Relaxed structures from a DFT study of the L12 Al3Sc(111) / 2 atomic planes of rock-salt TiN(001) / L12 Al3Sc(111) junction

They can include metastable forms and reference structures, such as a clean host or a free molecule. Learned potentials proposed many of the starting structures, and made any amorphous part.

The stack (90 Al, 20 N, 30 Sc and 20 Ti atoms), relaxed in r2SCAN under constraints:
160
Lattice="5.848 0 0 -2.924 14.9978 0 0 0 40" pbc="T T F"
Al -0.039 1.718 6.5
Sc 2.885 1.718 6.5
Al 1.423 4.218 6.5
Al 4.347 4.218 6.5
Sc -0.039 6.717 6.5
Al 2.885 6.717 6.5
Al -1.501 9.217 6.5
Al 1.423 9.217 6.5
Al -0.039 11.717 6.5
Sc 2.885 11.717 6.5
Al -1.501 14.216 6.5
Al 1.423 14.216 6.5
Al 2.885 0.051 8.855
Sc 5.809 0.051 8.855
Al 1.423 2.551 8.855
Al 4.347 2.551 8.855
Al -0.039 5.05 8.855
Sc 2.885 5.05 8.855
Al 1.423 7.55 8.855
Al 4.347 7.55 8.855
Sc -0.039 10.05 8.855
Al 2.885 10.05 8.855
Al -1.501 12.549 8.855
Al 1.423 12.549 8.855
Al 1.419 0.855 11.211
Al 4.353 0.856 11.212
Sc -0.038 3.382 11.207
Al 2.885 3.379 11.198
Al 1.43 5.891 11.183
Al 4.343 5.892 11.182
Al -0.038 8.419 11.218
Al -1.493 10.885 11.248
Al 1.42 10.885 11.248
Sc 2.886 8.395 11.259
Sc -0.036 13.361 11.292
Al 2.887 13.382 11.271
Al -0.037 1.678 13.506
Sc 2.883 1.669 13.533
Al 1.425 4.242 13.526
Al 4.341 4.247 13.519
Sc -0.037 6.736 13.482
Al 2.885 6.697 13.581
Al -1.507 9.222 13.656
Al 1.436 9.222 13.659
Al -0.033 11.682 13.739
Sc 2.892 11.686 13.65
Al -1.504 14.171 13.697
Al 1.431 14.172 13.699
Al 1.316 2.678 15.694
Al 4.453 2.676 15.668
Al 1.436 7.43 15.834
Al 4.341 7.43 15.832
Sc 2.887 4.944 15.995
Al -0.037 5.069 15.962
Sc -0.038 0.31 16.059
Sc -0.038 9.881 16.136
Al 2.884 0.554 16.374
Al 2.887 9.732 16.429
Al -0.052 12.803 16.38
Al 2.881 12.513 16.502
N -0.035 0.709 18.408
N 2.885 0.755 18.449
Ti 1.418 2.271 18.5
Ti 4.36 2.29 18.459
N 2.887 3.794 18.548
N -0.034 9.712 18.479
N 2.884 9.703 18.54
N -0.032 12.714 18.524
N 2.882 12.661 18.521
Ti -1.498 14.194 18.479
Ti 1.423 14.189 18.46
Ti -1.495 8.19 18.613
Ti 1.421 8.18 18.604
Ti -1.478 11.212 18.583
Ti 1.408 11.206 18.591
N -0.034 3.739 18.686
Ti 1.397 5.239 18.689
Ti 4.38 5.256 18.698
N -0.039 6.713 18.693
N 2.893 6.705 18.657
Ti -0.066 0.688 20.492
Ti 2.916 0.705 20.501
N 4.347 2.205 20.504
N -1.503 14.237 20.536
N 1.429 14.228 20.499
N 1.426 2.15 20.64
Ti -0.017 9.734 20.602
Ti 2.869 9.728 20.611
Ti -0.031 12.761 20.59
Ti 2.885 12.751 20.58
Ti -0.047 3.653 20.73
Ti 2.895 3.672 20.688
N 1.428 5.187 20.742
Ti 2.888 6.745 20.713
Ti -0.033 6.751 20.732
N 1.422 8.226 20.669
N -1.492 8.279 20.672
N -1.494 11.237 20.653
N 1.424 11.229 20.714
N 4.348 5.233 20.783
Al -1.481 8.426 22.691
Al 1.428 5.385 22.817
Al 1.451 8.135 22.812
Al -1.499 11.206 22.764
Sc 4.349 5.629 23.133
Sc 1.426 11.056 23.057
Al 4.348 0.87 23.23
Sc 1.424 0.992 23.199
Al -0.049 13.506 23.36
Al 2.894 13.506 23.362
Al -0.142 3.262 23.522
Al 2.994 3.261 23.496
Al -0.046 6.765 25.494
Al 2.889 6.765 25.496
Sc -1.508 9.251 25.543
Al 1.417 9.255 25.453
Al -0.05 11.714 25.534
Al 2.893 11.715 25.538
Al -1.499 14.24 25.613
Al -0.031 1.693 25.673
Al 2.886 1.698 25.667
Sc 1.427 4.27 25.659
Al 4.347 4.261 25.685
Sc 1.423 14.201 25.711
Sc 1.422 7.576 27.9
Al 4.346 7.555 27.921
Al -0.035 10.052 27.945
Al 2.879 10.052 27.945
Sc -1.5 12.541 27.934
Al 2.88 0.048 28.01
Al 5.815 0.047 28.011
Al 1.425 2.56 27.994
Sc 4.348 2.557 27.986
Al -0.044 5.083 27.98
Al 2.89 5.084 27.981
Al 1.423 12.517 27.974
Sc 1.425 0.888 30.338
Al 4.349 0.888 30.338
Al -0.037 3.388 30.338
Al 2.887 3.388 30.338
Al 1.425 5.888 30.338
Sc 4.349 5.888 30.338
Al -0.037 8.387 30.338
Al 2.887 8.387 30.338
Al -1.499 10.887 30.338
Sc 1.425 10.887 30.338
Al -0.037 13.387 30.338
Al 2.887 13.387 30.338
Al -0.037 1.721 32.692
Al 2.887 1.721 32.692
Sc 1.425 4.221 32.692
Al 4.349 4.221 32.692
Al -0.037 6.72 32.692
Al 2.887 6.72 32.692
Sc -1.499 9.22 32.692
Al 1.425 9.22 32.692
Al -0.037 11.719 32.692
Al 2.887 11.719 32.692
Al -1.499 14.219 32.692
Sc 1.425 14.219 32.692

The stack (87 Al, 20 N, 29 Sc and 20 Ti atoms), relaxed in r2SCAN under constraints:
156
Lattice="5.848 0 0 -2.924 14.9978 0 0 0 40" pbc="T T F"
Al 1.462 0.836 6.5
Al 4.386 0.836 6.5
Sc 0 3.336 6.5
Al 2.924 3.336 6.5
Al 1.462 5.836 6.5
Al 4.386 5.836 6.5
Al 0 8.335 6.5
Sc 2.924 8.335 6.5
Al -1.462 10.835 6.5
Al 1.462 10.835 6.5
Sc 0 13.334 6.5
Al 2.924 13.334 6.5
Al 0 1.669 8.855
Sc 2.924 1.669 8.855
Al 1.462 4.169 8.855
Al 4.386 4.169 8.855
Sc 0 6.668 8.855
Al 2.924 6.668 8.855
Al -1.462 9.168 8.855
Al 1.462 9.168 8.855
Al 0 11.667 8.855
Sc 2.924 11.667 8.855
Al -1.462 14.167 8.855
Al 1.462 14.167 8.855
Al 1.47 2.483 11.204
Al 4.38 2.483 11.206
Al 0.003 5.018 11.198
Sc 2.926 5 11.212
Al -1.458 7.515 11.207
Al 1.458 7.513 11.207
Al 2.924 10.015 11.245
Al 0.003 14.987 11.244
Sc -0.001 10.019 11.255
Al -1.468 12.5 11.27
Al 1.47 12.5 11.271
Sc -2.922 14.992 11.255
Sc 0.007 3.305 13.517
Al 1.468 5.839 13.536
Al 4.389 5.842 13.533
Al -0.001 8.334 13.521
Al 1.449 0.768 13.627
Al 4.413 0.764 13.634
Al 2.929 3.33 13.554
Sc 2.923 8.309 13.641
Al -1.497 10.87 13.71
Al 1.504 10.87 13.697
Sc 0.005 13.324 13.704
Al 2.928 13.267 13.673
Al 1.493 4.148 15.827
Al 4.362 4.14 15.808
Sc 0.008 6.741 15.845
Sc 2.926 1.613 15.86
Al 0.013 9.891 15.895
Al 2.922 10.034 15.953
Al 0.007 1.552 16.057
Al 2.925 6.61 16.071
N 2.936 10.05 17.908
N -0.001 10.087 17.905
Ti 1.462 11.648 17.945
N 0.002 13.103 17.885
N 2.932 13.107 17.911
N 2.933 1.157 18.025
Ti -1.455 8.505 18.008
Ti 1.469 8.505 18.013
Ti -1.454 11.65 17.96
Ti -1.459 14.583 17.955
Ti 1.47 14.581 17.969
N 0 1.16 18.061
N 0.01 7.007 18.078
N 2.928 7.019 18.122
Ti 4.394 5.519 18.309
Ti 1.47 2.659 18.362
Ti 4.388 2.66 18.36
N 0.012 4.061 18.449
Ti 1.468 5.523 18.353
N 2.925 4.091 18.484
N -1.456 14.542 19.944
N -1.451 8.628 20.021
N 1.46 8.638 20.006
Ti 0.004 10.106 19.988
Ti 2.93 10.112 19.986
N 1.47 11.588 20.017
Ti -0.004 13.076 20.037
Ti 2.936 13.075 20.04
N 1.466 14.521 19.961
Ti 0.004 0.96 20.137
Ti 2.93 0.954 20.131
N -1.46 11.592 20.091
Ti -0.014 7.19 20.178
Ti 2.955 7.178 20.194
N 4.397 5.63 20.321
N 1.467 2.516 20.427
N 4.389 2.468 20.433
Ti -0.011 4.114 20.48
Ti 2.936 4.092 20.492
N 1.462 5.704 20.45
Al 1.463 11.634 22.249
Al 1.471 1.987 22.435
Sc -1.456 11.675 22.537
Sc 4.391 1.89 22.713
Sc 1.469 6.492 22.736
Al 4.397 6.652 22.746
Al 2.915 9.086 22.75
Al -0.029 14.33 22.685
Al 2.963 14.323 22.689
Al 0.019 9.082 22.756
Al -0.086 4.24 23.192
Al 3.031 4.247 23.196
Al 0.01 10.897 25.033
Al 2.924 10.894 25.032
Al -1.457 13.39 25.006
Al 0.014 0.864 25.116
Al 2.926 0.865 25.118
Al 1.468 8.388 25.079
Sc 1.467 13.381 25.078
Al 0.01 5.927 25.241
Al 2.926 5.929 25.244
Sc -1.456 8.427 25.216
Sc 1.471 3.341 25.299
Al 4.396 3.318 25.303
Sc 1.468 0.037 27.48
Al 4.392 0.046 27.493
Al -1.458 10.093 27.507
Sc 1.466 10.068 27.459
Al 0.004 12.556 27.487
Al 2.93 12.557 27.486
Al 0.003 2.536 27.579
Al 2.934 2.535 27.579
Al 1.468 5.072 27.573
Sc 4.392 5.067 27.555
Al 0.01 7.58 27.552
Al 2.925 7.581 27.553
Al 1.466 1.728 29.898
Sc 4.39 1.728 29.898
Al 0.004 4.228 29.898
Al 2.928 4.228 29.898
Sc 1.466 6.728 29.898
Al 4.39 6.728 29.898
Al 0.004 9.227 29.898
Al 2.928 9.227 29.898
Sc -1.458 11.727 29.898
Al 1.466 11.727 29.898
Al 0.004 14.227 29.898
Al 2.928 14.227 29.898
Al 0.004 0.896 32.252
Al 2.928 0.896 32.252
Sc 1.466 3.395 32.252
Al 4.39 3.395 32.252
Al 0.004 5.895 32.252
Al 2.928 5.895 32.252
Sc -1.458 8.395 32.252
Al 1.466 8.395 32.252
Al 0.004 10.894 32.252
Al 2.928 10.894 32.252
Al -1.458 13.394 32.252
Sc 1.466 13.394 32.252

One of the parted halves (45 Al, 20 N, 15 Sc and 20 Ti atoms), relaxed in r2SCAN with the first 24 atoms held:
100
Lattice="5.848 0 0 -2.924 14.9978 0 0 0 40" pbc="T T F"
Al 1.462 0.836 6.5
Al 4.386 0.836 6.5
Sc 0 3.336 6.5
Al 2.924 3.336 6.5
Al 1.462 5.836 6.5
Al 4.386 5.836 6.5
Al 0 8.335 6.5
Sc 2.924 8.335 6.5
Al -1.462 10.835 6.5
Al 1.462 10.835 6.5
Sc 0 13.334 6.5
Al 2.924 13.334 6.5
Al 0 1.669 8.855
Sc 2.924 1.669 8.855
Al 1.462 4.169 8.855
Al 4.386 4.169 8.855
Sc 0 6.668 8.855
Al 2.924 6.668 8.855
Al -1.462 9.168 8.855
Al 1.462 9.168 8.855
Al 0 11.667 8.855
Sc 2.924 11.667 8.855
Al -1.462 14.167 8.855
Al 1.462 14.167 8.855
Sc 0.001 0.011 11.217
Al 2.926 0.013 11.19
Al 1.464 2.516 11.204
Al 4.387 2.516 11.205
Al 0.002 5.025 11.237
Al -1.459 7.494 11.25
Al 2.926 9.98 11.238
Al -1.465 12.483 11.184
Al 1.468 12.483 11.183
Sc 2.925 5.001 11.28
Al 1.462 7.494 11.25
Sc 0.002 9.98 11.259
Sc 0.003 3.366 13.533
Sc 0.004 13.298 13.466
Al 2.927 13.304 13.498
Al 1.46 0.861 13.556
Al 4.394 0.861 13.557
Sc 2.927 8.309 13.633
Al -1.453 10.811 13.612
Al 1.459 10.811 13.612
Al 2.927 3.329 13.675
Al 1.472 5.83 13.686
Al 4.381 5.83 13.686
Al 0.003 8.336 13.699
Al -1.499 14.175 15.667
Al 1.506 14.173 15.668
Al 0.005 1.641 15.996
Al 1.471 4.045 15.975
Al 4.384 4.046 15.976
Al -1.445 9.269 16.001
Al 1.453 9.269 16
Al 0.005 11.716 15.997
Sc 2.928 11.855 16.023
Sc 2.928 1.444 16.059
Sc 0.004 6.655 16.158
Al 2.928 6.632 16.45
N 2.928 0.714 18.439
N 2.929 12.557 18.436
Ti -1.46 14.135 18.424
Ti 1.471 14.134 18.424
Ti 1.438 2.196 18.539
Ti 4.416 2.196 18.539
N 0.004 6.631 18.527
Ti -1.434 11.061 18.514
Ti 1.442 11.061 18.514
N 0.004 0.629 18.617
Ti 1.46 5.136 18.587
Ti 4.397 5.136 18.587
N 2.928 6.634 18.612
Ti -1.445 8.126 18.6
Ti 1.452 8.126 18.6
N 0.004 12.636 18.594
N 0.004 3.655 18.709
N 2.928 3.663 18.731
N 0.004 9.606 18.712
N 2.928 9.592 18.726
Ti 0.004 0.621 20.541
Ti 2.928 0.642 20.468
Ti 0.005 12.642 20.519
Ti 2.929 12.617 20.459
Ti 0.004 3.628 20.65
Ti 2.928 3.63 20.648
Ti 0.004 6.631 20.584
Ti 2.928 6.631 20.607
Ti 0.004 9.641 20.649
Ti 2.928 9.636 20.641
N -1.457 14.129 20.582
N 1.465 14.129 20.582
N 1.468 2.112 20.694
N 4.388 2.112 20.694
N 1.464 5.134 20.747
N 4.392 5.134 20.748
N -1.455 8.13 20.748
N 1.464 8.13 20.748
N -1.46 11.151 20.681
N 1.469 11.151 20.682

One of the parted halves (45 Al and 15 Sc atoms), relaxed in r2SCAN with the first 24 atoms held:
60
Lattice="5.848 0 0 -2.924 14.9978 0 0 0 40" pbc="T T F"
Al 1.476 1.69 30.412
Sc 4.4 1.69 30.412
Al 0.014 4.19 30.412
Al 2.938 4.19 30.412
Sc 1.476 6.69 30.412
Al 4.4 6.69 30.412
Al 0.014 9.189 30.412
Al 2.938 9.189 30.412
Sc -1.448 11.689 30.412
Al 1.476 11.689 30.412
Al 0.014 14.189 30.412
Al 2.938 14.189 30.412
Sc 1.476 0.023 32.767
Al 4.4 0.023 32.767
Al 0.014 2.523 32.767
Al 2.938 2.523 32.767
Al 1.476 5.023 32.767
Sc 4.4 5.023 32.767
Al 0.014 7.522 32.767
Al 2.938 7.522 32.767
Al -1.448 10.022 32.767
Sc 1.476 10.022 32.767
Al 0.014 12.522 32.767
Al 2.938 12.522 32.767
Al 1.47 1.726 23.206
Al 0.044 4.178 23.214
Al 2.902 4.181 23.21
Al 4.394 6.726 23.205
Al -0.022 9.181 23.21
Al 2.968 9.178 23.215
Al 1.47 11.725 23.206
Al 0.044 14.177 23.215
Al 2.902 14.18 23.21
Sc 4.396 1.699 23.362
Sc 1.473 6.699 23.362
Sc -1.451 11.698 23.361
Al 4.398 0.001 25.648
Al 0.038 2.541 25.647
Al 2.91 2.541 25.647
Al 1.474 5.001 25.648
Al -0.014 7.54 25.647
Al 2.962 7.541 25.647
Al -1.45 10 25.648
Al 0.038 12.54 25.647
Al 2.91 12.539 25.647
Sc 1.475 0.028 25.701
Sc 4.399 5.028 25.701
Sc 1.475 10.027 25.702
Al 0.009 0.861 28.043
Al 2.941 0.862 28.043
Sc 1.475 3.359 28.034
Al 4.399 3.355 28.043
Al 0.017 5.861 28.043
Al 2.933 5.861 28.043
Sc -1.449 8.358 28.034
Al 1.475 8.354 28.044
Al 0.009 10.86 28.043
Al 2.941 10.86 28.043
Al -1.449 13.353 28.044
Sc 1.475 13.357 28.034
